Relaxed crystal structures

AuRuO2 (R-3m), relaxed in r2SCAN:
{"group": "R-3m", "cell": {"a": 2.977, "c": 19.421}, "sites": [["Au", "3a", 0, 0, 0], ["Ru", "3b", 0, 0, 0.5], ["O", "6c", 0, 0, 0.1085]]}

AuRuO2 (Imm2), relaxed in r2SCAN:
{"group": "Imm2", "cell": {"a": 3.079, "b": 30.305, "c": 4.577}, "sites": [["Au", "4d", 0, 0.0428, 0.0004], ["Au", "4d", 0, 0.4529, 0], ["Ru", "4d", 0, 0.213, 0.2522], ["Ru", "4d", 0, 0.3592, 0.2656], ["O", "4d", 0, 0.1128, 0.9544], ["O", "4d", 0, 0.165, 0.5398], ["O", "4d", 0, 0.2592, 0.9581], ["O", "4d", 0, 0.3143, 0.5521]]}

AuRuO2 (Cmc21), relaxed in r2SCAN:
{"group": "Cmc2_1", "cell": {"a": 3.106, "b": 138.522, "c": 4.621}, "sites": [["Au", "4a", 0, 0.5087, 0.5357], ["Au", "4a", 0, 0.0088, 0.035], ["Au", "4a", 0, 0.0262, 0.6553], ["Au", "4a", 0, 0.5261, 0.1557], ["Au", "4a", 0, 0.5434, 0.7898], ["Au", "4a", 0, 0.0436, 0.29], ["Au", "4a", 0, 0.0609, 0.9255], ["Au", "4a", 0, 0.5611, 0.4256], ["Au", "4a", 0, 0.5781, 0.7607], ["Au", "4a", 0, 0.079, 0.2655], ["Ru", "4a", 0, 0.0994, 0.0476], ["Ru", "4a", 0, 0.6151, 0.5626], ["Ru", "4a", 0, 0.1311, 0.058], ["Ru", "4a", 0, 0.647, 0.5595], ["Ru", "4a", 0, 0.1628, 0.0592], ["Ru", "4a", 0, 0.6787, 0.5592], ["Ru", "4a", 0, 0.1946, 0.0592], ["Ru", "4a", 0, 0.7105, 0.5596], ["Ru", "4a", 0, 0.2263, 0.0596], ["Ru", "4a", 0, 0.7421, 0.5594], ["O", "4a", 0, 0.5936, 0.8585], ["O", "4a", 0, 0.6048, 0.2696], ["O", "4a", 0, 0.1091, 0.7563], ["O", "4a", 0, 0.1213, 0.3628], ["O", "4a", 0, 0.6248, 0.864], ["O", "4a", 0, 0.6374, 0.2518], ["O", "4a", 0, 0.1406, 0.7521], ["O", "4a", 0, 0.1534, 0.3681], ["O", "4a", 0, 0.6564, 0.8681], ["O", "4a", 0, 0.6693, 0.2497], ["O", "4a", 0, 0.1723, 0.7496], ["O", "4a", 0, 0.1852, 0.3688], ["O", "4a", 0, 0.6882, 0.8688], ["O", "4a", 0, 0.7011, 0.2495], ["O", "4a", 0, 0.2041, 0.7498], ["O", "4a", 0, 0.2169, 0.3701], ["O", "4a", 0, 0.7199, 0.8697], ["O", "4a", 0, 0.7328, 0.248], ["O", "4a", 0, 0.2357, 0.7482], ["O", "4a", 0, 0.2485, 0.3712]]}

AuRuO2 (C2/m), relaxed in r2SCAN:
{"group": "C2/m", "cell": {"a": 100.767, "b": 3.106, "c": 6.352, "beta": 95.41}, "sites": [["Au", "4i", 0.6695, 0, 0.7836], ["Au", "4i", 0.6696, 0, 0.2251], ["Au", "4i", 0.1869, 0, 0.5317], ["Au", "4i", 0.1882, 0, 0.0312], ["Au", "4i", 0.7052, 0, 0.3155], ["Au", "4i", 0.7055, 0, 0.801], ["Au", "4i", 0.2228, 0, 0.0872], ["Au", "4i", 0.2236, 0, 0.5828], ["Au", "4i", 0.7413, 0, 0.3575], ["Au", "4i", 0.7408, 0, 0.8659], ["Ru", "4i", 0.0158, 0, 0.2737], ["Ru", "4i", 0.5159, 0, 0.7738], ["Ru", "4i", 0.0476, 0, 0.8213], ["Ru", "4i", 0.5475, 0, 0.3211], ["Ru", "4i", 0.0793, 0, 0.3686], ["Ru", "4i", 0.5793, 0, 0.8687], ["Ru", "4i", 0.1112, 0, 0.9165], ["Ru", "4i", 0.6109, 0, 0.416], ["Ru", "4i", 0.1426, 0, 0.4632], ["Ru", "4i", 0.6425, 0, 0.9632], ["O", "4i", 0.0159, 0, 0.5779], ["O", "4i", 0.0159, 0, 0.9696], ["O", "4i", 0.5034, 0, 0.2551], ["O", "4i", 0.5283, 0, 0.2923], ["O", "4i", 0.0476, 0, 0.1251], ["O", "4i", 0.0476, 0, 0.5172], ["O", "4i", 0.5352, 0, 0.8026], ["O", "4i", 0.5601, 0, 0.8399], ["O", "4i", 0.0793, 0, 0.6728], ["O", "4i", 0.0793, 0, 1.0646], ["O", "4i", 0.5668, 0, 0.35], ["O", "4i", 0.5917, 0, 0.3872], ["O", "4i", 0.1111, 0, 0.2206], ["O", "4i", 0.1111, 0, 0.612], ["O", "4i", 0.5987, 0, 0.8978], ["O", "4i", 0.6236, 0, 0.935], ["O", "4i", 0.143, 0, 0.7688], ["O", "4i", 0.1431, 0, 0.1591], ["O", "4i", 0.6302, 0, 0.4447], ["O", "4i", 0.6553, 0, 0.4829]]}

AuRuO2 (P-421m), relaxed in r2SCAN:
{"group": "P-42_1m", "cell": {"a": 4.493, "c": 49.779}, "sites": [["Au", "4e", 0.2548, 0.7548, 0.6579], ["Au", "4e", 0.2571, 0.7571, 0.3765], ["Au", "4e", 0.2586, 0.7586, 0.5881], ["Au", "4e", 0.2589, 0.7589, 0.447], ["Au", "4e", 0.2587, 0.7587, 0.5176], ["Ru", "2c", 0, 0.5, 0.0156], ["Ru", "2c", 0, 0.5, 0.9531], ["Ru", "2c", 0, 0.5, 0.0782], ["Ru", "2c", 0, 0.5, 0.8907], ["Ru", "2c", 0, 0.5, 0.1408], ["Ru", "2c", 0, 0.5, 0.8283], ["Ru", "2c", 0, 0.5, 0.2035], ["Ru", "2c", 0, 0.5, 0.7661], ["Ru", "2c", 0, 0.5, 0.2675], ["Ru", "2c", 0, 0.5, 0.7051], ["O", "4e", 0.3045, 0.8045, 0.0156], ["O", "4e", 0.3046, 0.8046, 0.9531], ["O", "4e", 0.3044, 0.8044, 0.0781], ["O", "4e", 0.3044, 0.8044, 0.8906], ["O", "4e", 0.3041, 0.8041, 0.1406], ["O", "4e", 0.3041, 0.8041, 0.8279], ["O", "4e", 0.3049, 0.8049, 0.2031], ["O", "4e", 0.3067, 0.8067, 0.7651], ["O", "4e", 0.3044, 0.8044, 0.2652], ["O", "4e", 0.2947, 0.7947, 0.7046]]}

AuRuO2 (P-1), relaxed in r2SCAN:
{"group": "P-1", "cell": {"a": 5.653, "b": 3.159, "c": 6.572, "alpha": 105.47, "beta": 89.72, "gamma": 116.81}, "sites": [["Au", "1a", 0, 0, 0], ["Au", "1d", 0.5, 0, 0], ["Ru", "2i", 0.2318, 0.0172, 0.4985], ["O", "2i", 0.0628, 0.2747, 0.3273], ["O", "2i", 0.5609, 0.2233, 0.3405]]}

AuRuO2 (Pmn21), relaxed in r2SCAN:
{"group": "Pmn2_1", "cell": {"a": 3.08, "b": 74.006, "c": 4.393}, "sites": [["Au", "2a", 0, 0.1741, 0.2844], ["Au", "2a", 0, 0.8413, 0.3233], ["Au", "2a", 0, 0.1375, 0.42], ["Au", "2a", 0, 0.8788, 0.4555], ["Au", "2a", 0, 0.1009, 0.5186], ["Au", "2a", 0, 0.9159, 0.5567], ["Au", "2a", 0, 0.0642, 0.6213], ["Au", "2a", 0, 0.9529, 0.6601], ["Au", "2a", 0, 0.0273, 0.7136], ["Au", "2a", 0, 0.9901, 0.735], ["Ru", "2a", 0, 0.2047, -0.0775], ["Ru", "2a", 0, 0.764, -0.0663], ["Ru", "2a", 0, 0.2671, -0.0716], ["Ru", "2a", 0, 0.7018, -0.0701], ["Ru", "2a", 0, 0.3293, -0.0701], ["Ru", "2a", 0, 0.6396, -0.0702], ["Ru", "2a", 0, 0.3915, -0.0702], ["Ru", "2a", 0, 0.5774, -0.07], ["Ru", "2a", 0, 0.4536, -0.0701], ["Ru", "2a", 0, 0.5155, -0.0701], ["O", "2a", 0, 0.8061, 0.2259], ["O", "2a", 0, 0.7842, 0.6461], ["O", "2a", 0, 0.2249, 0.6381], ["O", "2a", 0, 0.2476, 0.2234], ["O", "2a", 0, 0.7446, 0.2242], ["O", "2a", 0, 0.7212, 0.6341], ["O", "2a", 0, 0.2864, 0.6344], ["O", "2a", 0, 0.31, 0.2262], ["O", "2a", 0, 0.6826, 0.226], ["O", "2a", 0, 0.6589, 0.6332], ["O", "2a", 0, 0.3485, 0.6332], ["O", "2a", 0, 0.3722, 0.2266], ["O", "2a", 0, 0.6203, 0.2264], ["O", "2a", 0, 0.5967, 0.633], ["O", "2a", 0, 0.4108, 0.6333], ["O", "2a", 0, 0.4344, 0.227], ["O", "2a", 0, 0.5581, 0.2266], ["O", "2a", 0, 0.5347, 0.6327], ["O", "2a", 0, 0.4729, 0.6329], ["O", "2a", 0, 0.4962, 0.2271]]}

AuRuO2 (Cmc21), relaxed in r2SCAN:
{"group": "Cmc2_1", "cell": {"a": 3.104, "b": 84.21, "c": 4.62}, "sites": [["Au", "4a", 0, 0.0139, 0], ["Au", "4a", 0, 0.0432, 0.3638], ["Au", "4a", 0, 0.0727, 0.6948], ["Au", "4a", 0, 0.4287, 0.6892], ["Au", "4a", 0, 0.457, 0.3644], ["Au", "4a", 0, 0.4851, 0.0012], ["Ru", "4a", 0, 0.1064, 0.4714], ["Ru", "4a", 0, 0.1584, 0.4821], ["Ru", "4a", 0, 0.2108, 0.4832], ["Ru", "4a", 0, 0.2631, 0.483], ["Ru", "4a", 0, 0.3154, 0.4833], ["Ru", "4a", 0, 0.3678, 0.4865], ["O", "4a", 0, 0.1223, 0.18], ["O", "4a", 0, 0.1424, 0.7867], ["O", "4a", 0, 0.1741, 0.1762], ["O", "4a", 0, 0.1951, 0.7917], ["O", "4a", 0, 0.2264, 0.1737], ["O", "4a", 0, 0.2475, 0.7927], ["O", "4a", 0, 0.2787, 0.1737], ["O", "4a", 0, 0.2998, 0.7917], ["O", "4a", 0, 0.3311, 0.176], ["O", "4a", 0, 0.3519, 0.788], ["O", "4a", 0, 0.3848, 0.1939], ["O", "4a", 0, 0.4033, 0.7852]]}
